Relaxed structures from a DFT study of Mo substituting for Ru at the Σ5 (310)[001] symmetric tilt grain boundary in CsCl-type RuAl

They can include metastable forms and reference structures, such as a clean host or a free molecule. Learned potentials proposed many of the starting structures, and made any amorphous part.

A slab (Al78MoRu77), relaxed in r2SCAN with the first 24 atoms held:
156
Lattice="8.9491 0 0 0 9.4332 0 0 0 37.64" pbc="T T F"
Al 0.002 8.624 17.707
Al 2.985 8.624 17.707
Al 5.968 8.624 17.707
Ru 1.493 3.805 18.046
Ru 4.476 3.805 18.046
Ru 7.459 3.805 18.046
Al 0.002 1.776 18.647
Al 2.985 1.776 18.647
Al 5.968 1.776 18.647
Ru 0.002 6.536 18.913
Ru 2.985 6.536 18.913
Ru 5.968 6.536 18.913
Ru 1.493 8.679 19.827
Ru 4.476 8.679 19.827
Ru 7.459 8.679 19.827
Al 0.002 4.094 20.071
Al 2.985 4.094 20.071
Al 5.968 4.094 20.071
Ru 1.493 5.921 20.908
Ru 4.476 5.921 20.908
Ru 7.459 5.921 20.908
Al 0.002 0.979 21.171
Al 2.985 0.979 21.171
Al 5.968 0.979 21.171
Ru 3.017 2.734 6.462
Ru 5.939 2.733 6.462
Mo 0.003 2.602 6.553
Ru 1.504 0.922 7.472
Ru 4.478 0.939 7.493
Ru 7.453 0.921 7.472
Al 0.003 5.448 7.622
Al 3.005 5.39 7.605
Al 5.949 5.391 7.605
Ru 1.478 3.576 8.352
Ru 4.478 3.551 8.395
Ru 7.476 3.577 8.352
Al 0.003 8.395 8.434
Al 3.014 8.397 8.438
Al 5.94 8.397 8.438
Ru 1.506 6.49 9.24
Ru 7.45 6.49 9.24
Ru 4.477 6.481 9.253
Al 0.003 1.709 9.428
Al 2.986 1.71 9.431
Al 5.968 1.71 9.431
Al 0.002 4.639 10.327
Al 2.989 4.633 10.335
Al 5.965 4.633 10.335
Ru 1.494 9.282 10.314
Ru 4.478 9.283 10.332
Ru 7.461 9.282 10.314
Ru 1.492 2.73 11.212
Ru 4.476 2.728 11.224
Ru 7.462 2.73 11.211
Al 0.003 7.404 11.213
Al 2.984 7.407 11.223
Al 5.97 7.407 11.223
Al 0.002 0.844 12.194
Al 2.981 0.844 12.198
Al 5.973 0.844 12.198
Ru 1.493 5.554 12.194
Ru 4.476 5.556 12.202
Ru 7.46 5.554 12.194
Al 0.002 3.639 13.093
Al 2.983 3.638 13.096
Al 5.97 3.638 13.096
Ru 1.491 8.38 13.12
Ru 4.476 8.381 13.123
Ru 7.462 8.379 13.12
Ru 1.492 1.786 14.085
Ru 4.476 1.784 14.087
Ru 7.461 1.786 14.085
Al 0.002 6.531 14.09
Al 2.983 6.533 14.091
Al 5.97 6.533 14.091
Ru 1.493 4.601 14.954
Ru 4.476 4.6 14.954
Ru 7.459 4.601 14.954
Al 0.002 9.308 14.995
Al 2.983 9.308 14.995
Al 5.97 9.308 14.995
Al 0.002 2.809 15.985
Al 2.984 2.809 15.984
Al 5.968 2.809 15.984
Ru 1.493 7.439 16.047
Ru 4.476 7.44 16.048
Ru 7.459 7.44 16.047
Al 0.001 5.479 16.72
Al 2.984 5.479 16.72
Al 5.968 5.479 16.72
Ru 1.494 0.942 16.873
Ru 4.476 0.942 16.873
Ru 7.459 0.942 16.873
Ru 1.493 2.96 21.758
Ru 4.476 2.96 21.758
Ru 7.459 2.96 21.758
Al 0.001 7.744 21.859
Al 2.985 7.744 21.859
Al 5.967 7.744 21.859
Al 0.002 4.818 22.831
Al 2.985 4.818 22.831
Al 5.968 4.818 22.831
Ru 1.493 0.104 22.896
Ru 4.476 0.104 22.896
Ru 7.459 0.104 22.896
Ru 1.493 6.716 23.721
Ru 4.476 6.716 23.721
Ru 7.459 6.716 23.721
Al 0.002 2.025 23.753
Al 2.985 2.025 23.753
Al 5.968 2.025 23.753
Ru 1.494 3.871 24.693
Ru 4.477 3.871 24.693
Ru 7.46 3.872 24.693
Al 0.002 8.561 24.753
Al 2.985 8.561 24.753
Al 5.968 8.561 24.753
Al 0.003 5.782 25.607
Al 2.986 5.782 25.607
Al 5.969 5.782 25.607
Ru 1.494 1.042 25.653
Ru 4.477 1.042 25.653
Ru 7.46 1.042 25.653
Al 0.003 2.914 26.589
Al 2.986 2.914 26.589
Al 5.969 2.914 26.589
Ru 1.494 7.639 26.611
Ru 4.477 7.639 26.611
Ru 7.46 7.639 26.611
Al 0.004 0.091 27.541
Al 2.987 0.091 27.541
Al 5.97 0.091 27.541
Ru 1.495 4.809 27.464
Ru 4.478 4.809 27.464
Ru 7.461 4.809 27.464
Ru 1.496 2.013 28.548
Ru 4.479 2.013 28.548
Ru 7.462 2.013 28.548
Al 0.003 6.653 28.464
Al 2.986 6.653 28.464
Al 5.969 6.653 28.464
Al 0.003 3.894 29.334
Al 2.986 3.894 29.334
Al 5.969 3.894 29.334
Ru 1.495 8.554 29.495
Ru 4.478 8.554 29.495
Ru 7.462 8.554 29.495
Al 0.003 0.944 30.169
Al 2.986 0.944 30.169
Al 5.969 0.944 30.169
Ru 1.496 5.667 30.341
Ru 4.479 5.667 30.341
Ru 7.462 5.667 30.341
Al 0.003 7.441 31.14
Al 2.986 7.441 31.14
Al 5.969 7.441 31.14
